Relaxed point defects in Cu2In2Te3S (C2)

Each is one defect in a periodic cell, named by the atoms that it adds and removes. Nearby atoms may have rearranged, and its site needn't be the most stable one. Unless it was free, the lattice is the bulk crystal's, which may come from another functional.

In in place of one Te atom (Cu12In13S6Te17, charge -1), relaxed in r2SCAN:
48
Lattice="4.0788 -9.0721 5.4135 4.0788 9.0721 5.4135 -5.3893 0 10.8754" pbc="T T T"
Te 1.248 -1.682 4.222
Te 1.274 4.272 4.235
Cu -0.73 -0.04 4.585
Te 4.077 1.521 5.412
Cu 2.116 3.022 6.319
Cu 1.941 -2.776 6.429
Te 0.249 -4.709 6.585
Te 0.156 1.336 6.6
In 4.365 -6.195 7.224
In 4.696 -0.234 7.538
In 4.688 5.705 7.453
S 2.678 -7.968 8.171
S 2.739 -1.752 8.238
S 2.713 4.23 8.156
In 0.813 -6.404 8.783
In 0.762 -0.248 8.824
In 0.741 5.736 8.77
Te -1.429 -1.724 9.72
Te 5.409 1.374 9.671
Cu 3.415 3.004 9.946
Cu 3.407 -3.128 9.95
Cu -3.371 -0.038 9.978
Te 1.383 -4.556 10.85
Te 1.377 1.625 10.844
Te 1.386 7.536 10.85
Cu -0.638 -3.128 11.749
Cu 6.141 -0.044 11.713
Cu -0.66 2.999 11.745
Te 4.194 -1.724 11.979
Te -2.662 1.378 12.028
In 1.951 -6.405 12.92
In 2.007 -0.24 12.867
In 2.022 5.731 12.932
S 0.08 -7.96 13.527
S 0.035 -1.743 13.455
S 0.048 4.225 13.535
In -1.925 -0.228 14.156
In -1.923 5.708 14.243
In -1.62 -6.199 14.479
Te 2.511 -4.704 15.111
Te 2.61 1.334 15.096
Cu 0.816 -2.773 15.271
Cu 0.649 3.025 15.378
In -1.308 -3.977 16.284
Te -1.309 7.576 16.286
Cu 3.504 -0.036 17.111
Te 1.532 -1.674 17.475
Te 1.493 4.272 17.462

In in place of one Te atom (Cu12In13S6Te17, charge -3), relaxed in r2SCAN:
48
Lattice="4.0788 -9.0721 5.4135 4.0788 9.0721 5.4135 -5.3893 0 10.8754" pbc="T T T"
In 0.775 2.288 2.095
Te 1.275 -1.661 4.337
Cu -0.775 -0.095 4.59
Te 3.957 1.516 5.363
Te 4.162 -4.53 5.534
Cu 2.175 -3.037 6.33
Cu 2.061 3.083 6.276
Te 0.097 1.369 6.594
In 4.651 -0.205 7.444
In 4.688 5.866 7.556
S 2.699 -1.742 8.138
S 2.744 4.297 8.095
S 2.575 -7.937 8.239
In 0.81 5.863 8.714
In 0.73 -6.363 8.796
In 0.765 -0.222 8.808
Te 5.181 -4.737 9.628
Te 5.404 1.384 9.652
Te -1.325 4.399 9.725
Te -1.492 -1.562 9.775
Cu -3.496 0.055 9.81
Cu 3.315 -3.009 9.922
Cu 3.441 3.07 9.882
Te 1.329 -4.491 10.852
Te 1.491 1.593 10.853
Te 1.354 7.532 10.939
In -2.323 1.428 11.606
Cu 6.178 0.013 11.733
Cu -0.607 -3.004 11.784
Cu -0.434 3.09 11.773
Te 4.187 -1.621 11.922
Te 4.315 4.328 11.985
In 1.935 -0.312 12.943
In 1.975 -6.272 12.967
In 2.072 5.708 13.053
S -0.026 -7.771 13.448
S 0.126 -1.9 13.634
S 0.034 4.249 13.625
In -1.962 -0.202 13.83
In -1.869 -6.186 14.275
In -1.981 5.695 14.333
Te 2.539 1.34 15.124
Cu 0.715 -3.101 15.456
Cu 0.559 2.99 15.454
Te -1.278 7.671 16.295
Cu 3.436 -0.052 17.132
Te 1.477 4.414 17.442
Te 1.489 -1.707 17.523

In in place of one Te atom (Cu12In13S6Te17, charge -2, atomic moments summing to 0.5 μB), relaxed in r2SCAN:
48
Lattice="4.0788 -9.0721 5.4135 4.0788 9.0721 5.4135 -5.3893 0 10.8754" pbc="T T T"
In 0.77 2.286 2.088
Te 1.172 4.333 4.208
Te 1.307 -1.623 4.31
Cu -0.737 -0.062 4.577
Te 3.969 1.537 5.414
Te 4.121 -4.538 5.556
Cu 2.163 -3.004 6.325
Cu 2.06 3.097 6.295
Te 0.104 1.382 6.599
In 4.647 -0.211 7.474
In 4.689 5.861 7.563
S 2.742 4.296 8.121
S 2.572 -7.918 8.227
S 2.714 -1.756 8.16
In 0.727 -6.342 8.787
In 0.774 -0.23 8.789
In 0.807 5.833 8.754
Te -1.463 -1.633 9.744
Cu -3.477 -0.024 9.733
Te 5.379 1.376 9.676
Te -1.369 4.387 9.718
Cu 3.352 -3.037 9.933
Cu 3.435 3.076 9.917
Te 1.344 -4.484 10.844
Te 1.497 1.552 10.866
Te 1.364 7.571 10.924
In -2.32 1.383 11.553
Cu 6.172 -0.001 11.74
Cu -0.382 3.106 11.715
Cu -0.608 -3.027 11.806
Te 4.202 -1.659 11.962
Te 4.261 4.389 11.997
In 1.961 -6.285 12.944
In 1.943 -0.341 12.967
In 2.006 5.727 12.997
S -0.039 -7.775 13.444
S 0.102 -1.898 13.647
S 0.008 4.243 13.616
In -1.912 -0.128 13.891
In -1.89 -6.194 14.285
In -1.976 5.745 14.292
Te 2.542 1.355 15.117
Cu 0.675 -3.106 15.473
Cu 0.557 2.996 15.454
Te -1.277 7.661 16.297
Cu 3.424 -0.04 17.119
Te 1.483 -1.69 17.5
Te 1.472 4.404 17.45

In in place of one Cu atom (Cu11In13S6Te18, charge +2), relaxed in r2SCAN:
48
Lattice="4.0788 -9.0721 5.4135 4.0788 9.0721 5.4135 -5.3893 0 10.8754" pbc="T T T"
Te 1.448 -1.838 4.194
Te 1.248 4.404 4.271
In -0.692 -0.093 4.619
Cu 2.169 3.071 6.265
Cu 2.129 -3.1 6.379
Te 0.171 1.48 6.777
In 4.647 5.71 7.357
In 4.754 -6.246 7.467
In 4.674 -0.264 7.515
S 2.707 -7.763 8.035
S 2.737 -1.8 8.126
S 2.745 4.231 8.133
In 0.746 5.694 8.646
In 0.711 -6.254 8.796
In 0.825 -0.34 8.88
Te -1.465 -1.658 9.724
Te 5.318 1.362 9.693
Te -1.453 4.38 9.719
Cu 3.367 -3.01 9.941
Cu -3.415 0.01 9.966
Cu 3.353 3.008 9.952
Te 1.388 -4.459 10.85
Te 1.388 1.563 10.868
Te 1.173 7.473 10.886
Cu 6.196 -0.024 11.688
Cu -0.589 -3.01 11.756
Cu -0.588 3.02 11.753
Te 4.219 -1.65 11.971
Te -2.55 1.362 11.99
Te 4.205 4.376 11.975
In 1.995 -0.267 12.938
In 1.857 -6.259 12.955
In 2.001 5.71 13.022
S 0.005 -7.844 13.58
S 0.052 -1.786 13.562
S 0.018 4.246 13.568
In -1.941 -6.318 14.207
In -1.799 -0.181 14.182
In -1.912 5.785 14.191
Te 2.617 1.36 15.125
Cu 0.674 -3.013 15.37
Cu 0.669 3.04 15.381
Te -1.298 -4.488 16.264
Te -1.286 1.567 16.31
Te -1.304 7.615 16.259
Cu 3.38 0.044 17.201
Te 1.484 -1.675 17.43
Te 1.545 4.375 17.421

In in place of one Cu atom (Cu11In13S6Te18, charge +1, atomic moments summing to 0.7 μB), relaxed in r2SCAN:
48
Lattice="4.0788 -9.0721 5.4135 4.0788 9.0721 5.4135 -5.3893 0 10.8754" pbc="T T T"
Te 1.487 -1.82 4.24
Te 1.245 4.377 4.273
In -0.803 -0.092 4.456
Te 4.076 1.549 5.436
Cu 2.144 3.058 6.295
Cu 2.123 -3.089 6.418
Te 0.187 1.413 6.74
In 4.785 -6.193 7.4
In 4.689 5.747 7.418
In 4.643 -0.285 7.5
S 2.697 -7.581 7.844
S 2.76 4.262 8.13
S 2.72 -1.803 8.171
In 0.758 5.704 8.72
In 0.733 -6.222 8.758
In 0.806 -0.31 8.883
Te 5.308 1.369 9.646
Te -1.46 -1.675 9.719
Te -1.462 4.357 9.716
Cu 3.364 3.033 9.943
Cu 3.373 -3.028 9.965
Cu -3.412 -0.008 9.963
Te 1.392 -4.475 10.867
Te 1.409 1.581 10.886
Te 1.132 7.391 10.995
Cu 6.182 0.009 11.643
Cu -0.579 -3.01 11.752
Cu -0.605 3.001 11.768
Te 4.256 -1.667 11.993
Te -2.549 1.333 12
Te 4.166 4.424 11.975
In 1.912 -6.31 12.947
In 2.047 -0.247 12.937
In 1.926 5.663 13.056
S 0.104 -1.766 13.53
S 0.01 -7.848 13.587
S -0.041 4.179 13.622
In -1.927 -6.307 14.215
In -1.79 -0.217 14.188
In -1.924 5.782 14.212
Te 2.659 1.362 15.141
Cu 0.696 -2.996 15.338
Cu 0.666 2.99 15.411
Te -1.282 -4.432 16.235
Te -1.302 7.615 16.272
Cu 3.378 0.026 17.222
Te 1.461 -1.677 17.44
Te 1.55 4.373 17.412

One Cu vacancy (Cu31In32S16Te48, charge -1), relaxed in r2SCAN:
127
Lattice="-10.8522 -12.0961 -5.3894 10.8522 -12.0961 5.3894 -5.3893 -12.0961 10.8754" pbc="T T T"
S -5.424 -7.852 -2.69
In -7.394 -12.392 -2.05
Te -2.81 -16.774 -1.149
Te -9.656 -13.668 -1.093
Te -2.805 -10.735 -1.147
Te -2.807 -4.69 -1.134
Cu -4.796 -15.126 -0.875
Cu -4.794 -9.084 -0.872
Te -6.786 -16.578 0.021
Te -6.779 -10.543 0.015
Te -0.003 -7.526 0.002
Te 0 -1.469 0.017
Cu -1.985 -24.169 0.892
Cu -8.748 -21.177 0.928
Cu -1.978 -18.149 0.893
Cu -8.76 -15.067 0.872
Cu -1.975 -12.103 0.898
Cu -1.975 -6.053 0.914
Te -3.972 -19.792 1.152
Te -10.723 -16.765 1.204
Te -3.961 -13.756 1.169
Te -3.958 -7.712 1.171
In 0.546 -21.444 2.083
In -6.192 -18.393 2.101
In 0.59 -15.384 2.085
In -6.201 -12.352 2.102
In 0.594 -9.332 2.095
In 0.605 -3.249 2.157
S -1.36 -22.933 2.682
S -8.113 -19.949 2.749
S -1.344 -16.927 2.718
S -8.129 -13.891 2.74
S 5.433 -13.901 2.707
S -1.346 -10.874 2.722
S -1.344 -4.815 2.73
In -3.245 -21.429 3.311
In 3.478 -18.421 3.339
In -3.282 -15.384 3.345
In 3.497 -12.357 3.329
In 3.491 -6.295 3.321
In -10.054 -18.404 3.364
In -3.284 -9.332 3.356
Te 8.027 -10.732 4.233
Te -5.473 -22.827 4.3
Te -12.273 -19.814 4.328
Te 1.26 -19.835 4.282
Te -5.508 -16.785 4.296
Te 1.268 -13.763 4.273
Te -5.512 -10.739 4.295
Te 1.271 -7.709 4.277
Cu -0.715 -18.165 4.535
Cu 6.077 -15.121 4.53
Cu -0.711 -12.104 4.542
Cu 6.05 -9.076 4.508
Cu -7.463 -21.178 4.565
Cu -7.491 -15.125 4.554
Cu -0.701 -6.041 4.55
Te -2.698 -19.629 5.435
Te 4.089 -16.596 5.416
Te -2.693 -13.573 5.438
Te 4.081 -10.55 5.421
Te -2.684 -7.517 5.443
Te -2.61 -25.657 5.472
Te -9.455 -22.638 5.464
Te -9.46 -16.602 5.465
Cu -4.67 -30.247 6.339
Cu -4.613 -24.233 6.329
Cu -4.665 -18.155 6.337
Cu 2.106 -15.132 6.318
Cu -4.676 -12.105 6.339
Cu -11.46 -27.226 6.361
Cu -11.445 -21.185 6.37
Cu 2.038 -21.234 6.356
Te 0.096 -22.925 6.49
Te -6.638 -25.845 6.599
Te -13.431 -22.827 6.646
Te -6.645 -19.81 6.61
Te 0.122 -16.789 6.577
Te -6.654 -13.766 6.605
Te 6.909 -13.767 6.578
Te 0.12 -10.736 6.586
In -2.134 -27.478 7.529
In -2.041 -21.464 7.497
In 4.66 -18.41 7.513
In -2.101 -15.384 7.531
In 4.689 -12.356 7.517
In -2.111 -9.334 7.533
In -8.88 -24.463 7.551
In -8.876 -18.41 7.558
S 2.722 -19.957 8.129
S 2.739 -13.897 8.136
S -4.046 -29.038 8.175
S -10.816 -25.998 8.178
S -4.018 -22.976 8.153
S -4.041 -16.92 8.156
S -4.047 -10.874 8.159
In 0.784 -24.412 8.728
In -5.967 -27.476 8.776
In -5.95 -21.445 8.782
In 0.791 -18.414 8.766
In -5.968 -15.37 8.804
In 7.592 -15.348 8.804
In 0.802 -12.359 8.769
Te -1.405 -25.867 9.716
Te -1.441 -19.813 9.695
Te 5.347 -16.784 9.686
Te -1.436 -13.753 9.712
Cu -3.392 -30.25 9.992
Cu -3.387 -24.207 9.972
Cu 3.361 -21.176 9.952
Cu -3.414 -18.153 9.975
Cu 3.372 -15.125 9.958
Cu -3.416 -12.093 9.989
Te 1.379 -16.589 10.847
Te -5.379 -31.704 10.87
Te -5.38 -25.664 10.873
Te 1.377 -22.638 10.851
Cu -0.604 -21.168 11.743
Cu -0.581 -27.228 11.76
Te -2.564 -28.88 12.029
Te -2.572 -22.835 12.02
Te 4.197 -19.805 11.991
Te -2.594 -16.78 12.017
In 1.971 -24.452 12.929
In 1.971 -18.4 12.938
S 0.032 -19.94 13.564
In 4.87 -21.423 14.181
